Relaxed surfaces of TlPbBrCl2 (Cmcm)

Miller indices refer to the conventional cell with roughly a = 4.3 Å, b = 14.3 Å, c = 11.1 Å. A slab's termination, or an adsorbate's site, needn't be the most stable one. Unless it was free, the lattice is the bulk crystal's, which may come from another functional.

A (021) slab (6 Br, 12 Cl, 6 Pb and 6 Tl atoms), relaxed in r2SCAN+rVV10 with the first 15 atoms held:
30
Lattice="4.2435 0 0 2.1218 13.0266 0 0 0 31.7184" pbc="T T F"
Pb 4.244 1.551 11.948
Cl 4.244 9.281 12.833
Tl 4.244 5.511 13.174
Cl 2.122 3.014 13.263
Br 2.122 12.609 14.192
Pb 2.122 9.678 14.759
Br 2.122 6.746 15.326
Tl 2.122 0.817 16.345
Cl 4.244 3.315 16.256
Cl 4.244 10.075 16.686
Pb 2.122 4.777 17.571
Cl 2.122 12.507 18.456
Tl 2.122 8.737 18.797
Cl 4.244 6.24 18.886
Br 2.122 2.808 19.815
Cl 2.122 5.743 7.347
Tl 2.122 2.835 7.973
Br 4.244 9.668 8.539
Pb 4.244 6.833 9.033
Br 4.244 3.798 9.983
Cl 2.122 0.359 10.351
Tl 2.122 10.564 10.689
Cl 2.122 7.003 11.01
Pb 4.244 12.932 20.51
Br 4.243 9.853 20.976
Tl 4.244 4.245 21.713
Cl 2.122 6.608 21.995
Cl 4.244 0.736 22.18
Pb 4.243 8.299 23.321
Cl 2.122 9.804 24.251

A (010) slab (4 Br, 8 Cl, 4 Pb and 4 Tl atoms), relaxed in r2SCAN+rVV10:
20
Lattice="4.2435 0 0 0 11.2991 0 0 0 27.7992" pbc="T T F"
Tl 0 8.474 7.693
Cl 0 0.144 8.585
Cl 0 5.506 8.585
Br 2.122 8.474 9.935
Pb 2.122 0.14 10.543
Pb 2.122 5.51 10.543
Br 2.122 2.825 11.808
Cl 0 6.215 12.401
Cl 0 10.733 12.401
Tl 2.122 8.474 13.517
Tl 0 2.825 14.282
Cl 2.122 0.566 15.398
Cl 2.122 5.084 15.398
Br 0 8.474 15.991
Pb 0 5.79 17.256
Pb 0 11.159 17.256
Br 0 2.825 17.864
Cl 2.122 5.793 19.214
Cl 2.122 11.155 19.214
Tl 2.122 2.825 20.106
